Relaxed structures from a DFT study of interstitial H near the interface of SiO2 on Si0.75Ge0.25(110) strained to Si

They can include metastable forms and reference structures, such as a clean host or a free molecule. Learned potentials proposed many of the starting structures, and made any amorphous part.

A periodic cell (Ge24H7O73Si128, net moment 1 μB), relaxed in HSE06:
232
Lattice="10.8886 0 0 0 11.5491 0 -0.1192 0.8476 31.2664" pbc="T T T"
Si 1.538 4.108 0.537
Si 1.516 0.33 0.621
Si 7.957 2.181 0.639
Si 7.99 6.088 0.629
Si 1.487 7.914 0.648
Si 2.884 6.051 0.669
Si 2.754 9.893 0.656
Si 2.92 2.213 0.772
Si 6.704 4.149 0.844
Si 6.734 8.043 0.84
Si 8.085 9.952 0.806
Si 6.651 0.238 0.854
Si 9.534 2.228 2.442
Si 0.057 4.136 2.441
Si 9.53 6.027 2.45
Si 0.026 0.318 2.504
Ge 0.039 7.963 2.57
Si 4.016 9.916 2.631
Si 9.566 9.939 2.611
Si 4.041 6.058 2.708
Si 5.364 0.264 2.777
Si 4.061 2.193 2.787
Ge 5.419 4.135 2.815
Ge 5.412 8 2.787
Si 8.204 2.225 4.437
Si 1.249 0.287 4.543
Si 1.293 4.174 4.489
Si 8.241 6.036 4.471
Ge 2.648 9.913 4.545
Si 6.84 0.328 4.577
Ge 2.623 2.214 4.643
Si 2.681 6.055 4.597
Si 1.313 7.948 4.616
Si 6.875 7.933 4.639
Ge 8.205 9.915 4.588
Si 6.876 4.14 4.66
Si 4.332 9.918 6.211
Si 10.852 0.244 6.507
Si 5.536 0.319 6.508
Ge 9.469 2.175 6.479
Ge -0.015 4.159 6.497
Si 4.086 6.054 6.496
Si 9.499 6.096 6.463
Si 5.499 7.939 6.524
Si 10.862 7.99 6.548
Ge 4.078 2.215 6.59
Si 5.476 4.154 6.553
Si 9.511 9.895 6.58
H 3.489 9.902 7.598
Ge 8.113 6.069 8.424
Ge 1.275 0.32 8.511
Si 6.785 0.263 8.489
Si 2.702 2.221 8.538
Si 8.115 2.192 8.469
Si 1.33 4.106 8.488
Si 6.766 4.105 8.495
Ge 2.72 6.051 8.473
Si 1.259 7.935 8.521
Si 6.736 8.019 8.526
Si 8.141 9.901 8.497
Si 2.457 9.864 8.887
Si 9.446 2.204 10.416
Si -0.031 4.084 10.415
Ge 9.498 6.047 10.429
Si 4.061 6.085 10.439
Si 9.493 9.9 10.421
Ge 5.385 11.813 10.442
Si 10.802 0.292 10.472
Si 3.995 2.202 10.477
Ge 5.403 4.124 10.463
Si -0.033 7.998 10.468
Si 5.41 7.985 10.481
Si 4.018 9.859 10.588
Si 8.094 2.2 12.338
Si 2.656 2.186 12.402
Si 1.299 4.099 12.355
Si 6.739 4.089 12.436
Ge 8.092 6.04 12.409
Ge 2.655 6.065 12.361
Si 1.286 8.021 12.423
Si 6.716 7.991 12.445
Ge 8.137 9.896 12.391
Si 1.323 11.805 12.37
Si 6.75 11.833 12.408
Si 2.683 9.902 12.497
Si 4.028 2.165 14.311
Ge 9.499 2.218 14.258
Si 5.388 4.067 14.347
Si -0.009 4.152 14.301
Ge 4.076 6.069 14.344
Si 9.51 6.06 14.316
Si 5.395 11.824 14.333
Si -0.049 7.976 14.366
Si 5.402 8.037 14.409
Si 4.008 9.922 14.45
Si 9.465 9.861 14.379
Ge -0.006 11.78 14.356
Si 1.438 4.097 16.159
Ge 8.058 6.053 16.203
Si 2.754 2.164 16.266
Ge 8.185 2.193 16.279
Si 6.721 4.087 16.267
Si 2.705 6.035 16.278
Si 8.06 9.908 16.264
Si 1.332 11.847 16.344
Si 6.739 11.827 16.257
Ge 1.279 7.97 16.38
Si 6.675 8.019 16.396
Si 2.683 9.921 16.417
Si 0.175 4.195 18.078
Si 9.497 5.934 18.059
Si 4.097 2.177 18.209
Si 9.655 2.326 18.186
Si 5.427 4.103 18.233
Si 4.022 5.985 18.21
Si 9.392 9.974 18.173
Si 5.434 11.795 18.212
Si 10.634 7.972 18.262
Si -0.048 11.812 18.266
Si 5.27 7.946 18.372
Si 3.982 9.975 18.399
H 3.178 2.168 19.384
O 8.619 2.748 19.395
O 8.578 5.495 19.358
O 1.033 4.343 19.492
O 6.415 11.735 19.534
O 6.372 4.092 19.589
O 3.098 5.975 19.567
O 8.511 10.122 19.56
O 0.849 11.583 19.626
O 6.085 7.684 19.8
O 3.126 10.285 19.783
Si 7.947 4.12 19.936
Si 1.903 5.338 20.434
Si 0.27 7.927 20.537
Si 7.41 10.873 20.463
Si 1.762 10.655 20.589
O 1.01 6.554 21.007
O 1.07 9.258 20.997
H 9.845 7.961 21.205
Si 6.107 8.2 21.326
O 6.641 9.725 21.302
O 8.251 4.128 21.495
O 8.068 11.907 21.512
O 2.493 4.515 21.679
O 4.632 8.226 22.004
O 1.943 11.47 21.959
O 6.99 7.229 22.294
O 3.084 2.107 22.588
O 4.946 3.977 22.578
Si 3.351 3.692 22.741
Si 8.714 4.605 22.943
Si 7.698 0.839 23.009
O 6.609 2.021 23.022
O 9.179 6.162 23.006
Si 2.075 0.986 23.161
O 9.952 3.719 23.449
Si 8.105 7.282 23.484
O 0.702 1.698 23.637
Si 6.08 3.422 23.605
Si 4.455 8.349 23.608
O 8.426 8.873 23.655
O 9.033 1.274 23.777
O 7.359 4.39 23.822
O 7.018 11.167 23.781
O 3.226 9.304 23.981
Si 10.205 2.295 24.177
O 4.116 6.881 24.217
O 5.836 8.921 24.245
O 2.937 4.061 24.27
Si 7.238 9.717 24.407
O 2.678 11.789 24.469
H 0.397 9.198 24.828
O 0.803 10.064 24.838
O 5.341 3.282 25.047
O 7.847 6.861 25.047
Si 2.398 10.275 24.974
Si 3.897 3.812 25.559
O 10.125 2.545 25.782
Si 3.617 6.712 25.751
O 2.017 6.976 25.861
O 7.606 9.936 25.962
O 10.309 7.162 26.127
O 9.085 4.895 26.333
O 4.009 5.246 26.306
Si 8.828 6.488 26.282
H 6.687 0.724 26.473
O 3.264 2.701 26.524
O 2.886 10.031 26.504
O 4.385 7.854 26.582
Si 0.819 7.05 26.938
Si 9.479 3.455 26.952
Si 6.786 10.907 26.984
O 5.327 10.287 27.182
Si 4.093 9.284 27.279
O 8.15 2.819 27.632
O 8.159 7.049 27.636
O 1.399 1.317 27.813
O 0.901 5.78 27.902
O 1.013 8.322 27.898
Si 2.668 2.297 27.954
O 10.5 3.608 28.2
O 7.502 10.902 28.431
O 9.887 12.044 28.558
O 2.192 3.644 28.719
O 9.694 9.447 28.726
O 3.769 1.514 28.845
Si 0.812 4.477 28.825
O 3.884 8.898 28.84
O 7.396 4.97 28.926
Si 7.476 3.376 28.995
Si 7.447 6.566 28.994
Si 0.557 12.136 28.976
O 5.956 2.861 29.083
O 5.945 7.163 29.081
Si 0.366 9.198 29.07
O 1.123 10.628 29.144
Si 8.946 10.834 29.094
Si 4.792 8.006 29.846
Si 4.827 2.087 29.921
O 8.329 2.942 30.314
O 8.337 6.989 30.292
O 0.673 1.341 30.404
O 0.574 4.873 30.374
O 0.491 8.528 30.531
O 3.811 7.002 30.653
O 8.856 10.929 30.697
O 5.543 0.93 30.789
H 3.547 10.764 30.76
O 4.022 3.067 30.922
O 5.542 9.014 30.858
H 5.61 5.041 30.995

A periodic cell (Ge24H7O73Si128, charge -1), relaxed in HSE06:
232
Lattice="10.8886 0 0 0 11.5491 0 -0.1192 0.8476 31.2664" pbc="T T T"
Si 1.499 0.323 0.648
Si 1.514 4.096 0.562
Si 7.966 6.083 0.645
Si 7.933 2.169 0.658
Si 2.865 6.042 0.691
Si 1.467 7.904 0.675
Si 2.731 9.884 0.735
Si 2.904 2.205 0.795
Si 6.709 8.042 0.841
Si 8.069 9.944 0.819
Si 6.629 0.225 0.873
Si 6.684 4.141 0.855
Si -0.002 0.308 2.517
Si 9.493 2.206 2.471
Si 0.018 4.119 2.461
Si 9.496 6.021 2.473
Ge 0.013 7.95 2.586
Si 9.539 9.928 2.629
Si 4.029 6.05 2.721
Si 3.984 9.912 2.72
Si 5.348 0.25 2.801
Si 4.053 2.187 2.804
Ge 5.409 4.129 2.83
Ge 5.391 8.002 2.784
Si 1.238 0.28 4.541
Si 8.164 2.195 4.479
Si 1.275 4.163 4.493
Si 8.219 6.038 4.506
Si 6.787 0.293 4.63
Si 2.658 6.043 4.602
Si 1.304 7.949 4.62
Si 6.833 7.928 4.648
Ge 8.184 9.9 4.615
Ge 2.613 2.208 4.656
Si 6.864 4.132 4.676
Ge 2.643 9.915 4.664
Si 10.858 0.257 6.506
Ge 9.469 2.181 6.495
Ge 10.858 4.172 6.502
Si 4.077 6.016 6.487
Si 9.465 6.099 6.51
Si 5.409 7.936 6.5
Si 5.468 0.245 6.574
Ge 4.091 2.2 6.597
Si 5.482 4.138 6.573
Si -0.026 7.967 6.551
Si 4.098 9.884 6.579
Si 9.542 9.893 6.578
Ge 8.002 6.254 8.421
Ge 1.353 0.26 8.471
Si 6.812 0.284 8.493
Si 2.705 2.22 8.533
Si 8.111 2.228 8.471
Si 1.339 4.11 8.481
Si 6.813 4.173 8.49
Ge 2.725 6.055 8.472
Si 1.337 8 8.477
Si 6.52 8.337 8.515
H 5.545 9.666 8.502
Si 2.749 9.864 8.506
Si 8.206 9.952 8.497
Ge 9.516 6.076 10.343
Si -0.027 0.287 10.441
Si 9.492 2.201 10.382
Si -0.021 4.105 10.402
Ge 5.427 4.12 10.439
Si 4.079 6.073 10.44
Si 0.021 8.011 10.432
Si 9.544 9.907 10.415
Ge 5.412 11.808 10.44
Si 4.021 2.199 10.464
Si 5.407 7.972 10.543
Si 4.04 9.855 10.478
Si 8.136 2.197 12.311
Si 1.31 4.105 12.344
Si 2.68 2.199 12.389
Si 6.787 4.098 12.4
Ge 2.668 6.066 12.35
Ge 8.153 6.051 12.367
Si 1.312 8.03 12.402
Si 2.703 9.916 12.415
Ge 8.163 9.898 12.373
Si 1.347 11.82 12.36
Si 6.78 11.84 12.396
Si 6.754 7.981 12.455
Ge 9.52 2.223 14.245
Si 4.061 2.175 14.291
Si 5.429 4.075 14.315
Si 0.012 4.155 14.294
Ge 4.105 6.072 14.323
Si 9.536 6.066 14.297
Si -0.026 7.984 14.343
Ge 0.013 11.786 14.342
Si 5.422 11.828 14.314
Si 5.431 8.042 14.402
Si 4.031 9.926 14.381
Si 9.485 9.866 14.365
Si 1.466 4.1 16.144
Si 2.785 2.169 16.248
Si 6.744 4.095 16.247
Ge 8.079 6.061 16.185
Si 6.756 11.828 16.246
Ge 8.2 2.197 16.263
Si 2.734 6.037 16.259
Si 8.081 9.912 16.253
Si 1.359 11.852 16.324
Ge 1.309 7.975 16.352
Si 6.692 8.026 16.395
Si 2.714 9.927 16.367
Si 9.52 5.94 18.039
Si 0.196 4.199 18.056
Si 4.123 2.182 18.194
Si 9.674 2.331 18.164
Si 5.453 4.107 18.211
Si 4.042 5.985 18.195
Si 10.66 7.979 18.236
Si 9.413 9.98 18.159
Si -0.026 11.819 18.244
Si 5.454 11.795 18.2
Si 5.286 7.948 18.363
Si 3.998 9.978 18.37
H 3.207 2.178 19.372
O 8.654 2.752 19.391
O 8.614 5.5 19.352
O 1.043 4.345 19.482
O 6.427 11.727 19.531
O 6.401 4.098 19.569
O 3.123 5.963 19.56
O 8.538 10.127 19.556
O 0.856 11.597 19.619
O 6.089 7.681 19.801
O 3.127 10.287 19.751
Si 7.975 4.125 19.92
Si 1.916 5.34 20.418
Si 0.284 7.93 20.511
Si 7.427 10.868 20.454
Si 1.771 10.659 20.567
O 1.031 6.562 20.989
O 1.078 9.263 20.982
H 9.862 7.956 21.184
Si 6.115 8.199 21.323
O 6.664 9.718 21.299
O 8.258 4.132 21.486
O 8.075 11.903 21.513
O 2.492 4.519 21.674
O 1.953 11.466 21.947
O 4.64 8.234 22.005
O 6.989 7.225 22.3
O 3.075 2.108 22.582
O 4.942 3.97 22.572
Si 3.346 3.691 22.734
Si 8.714 4.601 22.937
Si 7.695 0.832 23.006
O 6.604 2.012 23.018
O 9.179 6.158 23.012
Si 2.069 0.981 23.151
O 9.949 3.713 23.45
Si 8.103 7.275 23.491
O 0.693 1.687 23.634
Si 6.076 3.415 23.598
Si 4.455 8.348 23.607
O 8.425 8.866 23.665
O 9.024 1.27 23.783
O 7.356 4.382 23.813
O 7.015 11.159 23.778
O 3.228 9.305 23.979
Si 10.199 2.289 24.18
O 4.103 6.88 24.211
O 2.933 4.058 24.265
O 5.834 8.915 24.252
Si 7.236 9.712 24.411
O 2.675 11.788 24.461
H 0.399 9.196 24.848
O 0.805 10.062 24.836
O 5.336 3.277 25.041
Si 2.399 10.276 24.973
O 7.839 6.851 25.052
Si 3.892 3.806 25.554
Si 3.604 6.708 25.746
O 10.116 2.542 25.785
O 2.003 6.965 25.863
O 7.604 9.937 25.965
O 10.294 7.151 26.138
O 9.069 4.884 26.34
O 4.003 5.243 26.298
Si 8.813 6.478 26.295
O 3.258 2.695 26.519
O 2.89 10.034 26.501
H 6.669 12.263 26.478
O 4.373 7.85 26.573
Si 0.808 7.043 26.947
Si 9.468 3.446 26.963
Si 6.783 10.9 26.993
O 5.33 10.267 27.194
Si 4.087 9.275 27.283
O 8.143 2.806 27.646
O 8.137 7.04 27.643
O 1.394 1.315 27.814
O 0.89 5.777 27.912
O 1.005 8.322 27.895
Si 2.665 2.294 27.955
O 10.496 3.602 28.202
O 7.506 10.903 28.433
O 9.89 12.04 28.572
O 2.189 3.646 28.709
O 9.696 9.447 28.735
O 3.767 1.511 28.84
Si 0.807 4.472 28.835
O 3.865 8.879 28.837
O 7.394 4.958 28.927
Si 7.467 3.363 29.013
Si 7.426 6.554 29.005
Si 0.562 12.131 28.985
O 5.945 2.855 29.096
O 5.915 7.134 29.078
Si 0.368 9.196 29.078
O 1.13 10.623 29.137
Si 8.947 10.832 29.109
Si 4.811 2.082 29.935
Si 4.772 7.989 29.851
O 8.316 2.928 30.33
O 8.309 6.987 30.3
O 0.686 1.333 30.41
O 0.567 4.859 30.381
O 0.498 8.526 30.535
O 3.784 6.998 30.663
O 8.845 10.925 30.708
O 5.522 0.924 30.8
O 5.539 9.005 30.836
O 3.991 3.059 30.921
H 3.553 10.749 30.858
H 5.594 5.03 31.001

A periodic cell (Ge24H7O73Si128, net moment 1 μB), relaxed in HSE06:
232
Lattice="10.8886 0 0 0 11.5491 0 -0.1192 0.8476 31.2664" pbc="T T T"
Si 1.494 4.089 0.545
Si 1.479 0.321 0.627
Si 7.901 2.16 0.638
Si 7.939 6.074 0.628
Si 2.845 6.034 0.675
Si 1.447 7.898 0.656
Si 2.707 9.88 0.712
Si 2.887 2.199 0.779
Si 6.656 4.133 0.837
Si 6.689 8.038 0.803
Si 8.049 9.94 0.801
Si 6.604 0.216 0.856
Si 9.458 2.196 2.448
Si 10.872 4.103 2.436
Si 10.859 0.309 2.495
Si 9.473 6.013 2.455
Ge 10.877 7.945 2.567
Si 9.519 9.924 2.613
Si 4.004 6.039 2.707
Ge 5.364 7.994 2.739
Si 3.966 9.91 2.693
Si 5.329 0.246 2.789
Si 4.03 2.178 2.792
Ge 5.386 4.12 2.817
Si 1.194 0.287 4.527
Si 8.15 2.189 4.468
Si 1.235 4.137 4.463
Si 8.193 6.031 4.489
Si 6.772 0.289 4.615
Ge 2.594 2.197 4.646
Si 2.603 6.015 4.565
Si 1.273 7.938 4.604
Si 6.827 7.939 4.585
Ge 2.589 9.92 4.61
Ge 8.174 9.906 4.605
Si 6.847 4.124 4.66
Si 5.2 7.946 6.232
Si 4 5.98 6.444
Si 10.845 0.246 6.515
Ge 9.456 2.169 6.485
Ge 10.86 4.152 6.497
Si 9.491 6.096 6.461
Si 4.022 9.931 6.517
Si 5.457 0.246 6.558
Ge 4.074 2.202 6.59
Si 5.467 4.144 6.552
Si 10.859 7.981 6.553
Si 9.511 9.888 6.582
H 5.97 7.988 7.646
Ge 1.357 0.268 8.475
Si 6.788 0.276 8.495
Si 2.71 2.226 8.536
Si 8.122 2.201 8.474
Si 1.344 4.112 8.481
Si 6.767 4.114 8.496
Ge 8.176 6.031 8.454
Ge 2.726 6.061 8.472
Si 1.341 8.002 8.478
Si 2.751 9.867 8.502
Si 8.221 9.971 8.543
Si 7.029 8.035 8.919
Si 9.504 2.196 10.395
Si 0.026 4.075 10.428
Si 4.097 6.099 10.429
Ge 9.59 6.053 10.427
Si 0.038 8.032 10.438
Si 9.567 9.935 10.448
Si 0.01 0.299 10.466
Si 4.023 2.211 10.471
Ge 5.428 4.133 10.471
Si 4.053 9.869 10.472
Ge 5.418 11.824 10.457
Si 5.445 7.998 10.598
Si 8.153 2.202 12.323
Si 2.717 2.201 12.415
Si 1.354 4.104 12.365
Si 6.805 4.103 12.42
Ge 2.699 6.08 12.357
Ge 8.158 6.061 12.399
Si 1.33 8.036 12.41
Si 2.733 9.912 12.425
Ge 8.184 9.912 12.401
Si 1.385 11.828 12.377
Si 6.796 11.847 12.411
Si 6.77 8.002 12.514
Si 4.091 2.184 14.316
Ge 9.544 2.228 14.252
Si 5.451 4.085 14.336
Si 0.035 4.163 14.302
Ge 4.125 6.08 14.338
Si 9.558 6.074 14.317
Si 5.443 11.835 14.332
Si -0.006 7.993 14.356
Si 4.055 9.932 14.399
Si 9.509 9.878 14.387
Ge 0.042 11.793 14.355
Si 5.45 8.049 14.452
Si 1.483 4.106 16.156
Ge 8.101 6.069 16.204
Si 2.805 2.178 16.265
Ge 8.224 2.203 16.271
Si 6.768 4.103 16.263
Si 2.747 6.043 16.268
Si 8.102 9.921 16.271
Si 6.779 11.835 16.259
Si 1.378 11.862 16.34
Ge 1.326 7.983 16.366
Si 6.719 8.033 16.429
Si 2.728 9.936 16.379
Si 0.213 4.205 18.07
Si 9.542 5.947 18.057
Si 4.142 2.189 18.21
Si 9.692 2.339 18.178
Si 5.469 4.116 18.225
Si 4.058 5.993 18.202
Si 9.432 9.986 18.177
Si 5.472 11.802 18.211
Si 10.679 7.986 18.251
Si -0.011 11.827 18.261
Si 5.303 7.954 18.38
Si 4.017 9.985 18.38
H 3.222 2.185 19.385
O 8.66 2.762 19.391
O 8.629 5.508 19.361
O 1.065 4.349 19.488
O 6.449 11.731 19.534
O 6.415 4.112 19.58
O 3.132 5.976 19.559
O 8.552 10.127 19.568
O 0.877 11.604 19.627
O 6.1 7.68 19.812
O 3.143 10.294 19.754
Si 7.989 4.134 19.933
Si 1.934 5.346 20.427
Si 0.303 7.936 20.527
Si 7.441 10.869 20.466
Si 1.791 10.665 20.578
O 1.045 6.565 20.998
O 1.098 9.268 20.989
H 9.877 7.964 21.192
Si 6.119 8.202 21.334
O 6.67 9.721 21.302
O 8.278 4.136 21.495
O 8.087 11.905 21.52
O 2.516 4.525 21.675
O 4.64 8.239 22.003
O 1.973 11.472 21.954
O 6.992 7.226 22.306
O 3.092 2.113 22.583
O 4.959 3.976 22.579
Si 3.364 3.695 22.738
Si 8.728 4.605 22.95
Si 7.706 0.835 23.015
O 6.613 2.013 23.025
O 9.185 6.165 23.023
Si 2.086 0.99 23.157
O 9.966 3.72 23.458
Si 8.102 7.277 23.499
O 0.708 1.694 23.635
Si 6.088 3.417 23.608
Si 4.45 8.351 23.606
O 8.424 8.867 23.68
O 9.039 1.274 23.783
O 7.37 4.38 23.822
O 7.026 11.162 23.786
O 3.219 9.305 23.974
Si 10.213 2.292 24.182
O 4.099 6.881 24.205
O 5.828 8.923 24.249
O 2.942 4.061 24.267
Si 7.232 9.714 24.42
O 2.687 11.794 24.466
H 0.391 9.214 24.786
O 0.798 10.079 24.821
O 5.344 3.281 25.049
Si 2.393 10.281 24.965
O 7.824 6.846 25.055
Si 3.898 3.81 25.557
Si 3.601 6.708 25.739
O 10.123 2.538 25.788
O 1.999 6.964 25.858
O 7.583 9.935 25.979
O 10.284 7.14 26.13
O 9.056 4.875 26.337
O 4.004 5.247 26.301
Si 8.804 6.469 26.289
O 3.258 2.7 26.52
O 2.871 10.032 26.497
H 6.642 12.263 26.479
O 4.369 7.854 26.562
Si 0.799 7.039 26.935
Si 9.46 3.438 26.956
Si 6.759 10.902 26.999
O 5.308 10.27 27.216
Si 4.067 9.273 27.276
O 8.132 2.794 27.636
O 8.129 7.029 27.641
O 1.379 1.312 27.801
Si 2.649 2.292 27.945
O 0.884 5.774 27.905
O 0.985 8.318 27.887
O 10.477 3.599 28.204
O 7.484 10.913 28.441
O 9.873 12.04 28.561
O 2.172 3.638 28.711
O 9.674 9.446 28.731
O 3.742 1.501 28.839
Si 0.792 4.469 28.823
O 3.831 8.859 28.826
O 7.372 4.944 28.927
Si 7.452 3.349 28.998
Si 7.408 6.54 28.992
Si 0.545 12.129 28.968
O 5.933 2.834 29.092
O 5.896 7.117 29.067
Si 0.347 9.193 29.064
O 1.11 10.62 29.135
Si 8.93 10.835 29.1
Si 4.751 7.977 29.828
Si 4.792 2.069 29.924
O 8.3 2.917 30.321
O 8.29 6.973 30.292
O 0.667 1.332 30.397
O 0.548 4.858 30.372
O 0.475 8.521 30.524
O 3.774 6.99 30.661
O 8.838 10.929 30.704
O 5.489 0.906 30.798
O 5.523 9.004 30.802
H 3.537 10.738 30.844
O 3.982 3.052 30.92
H 5.556 5.03 30.994
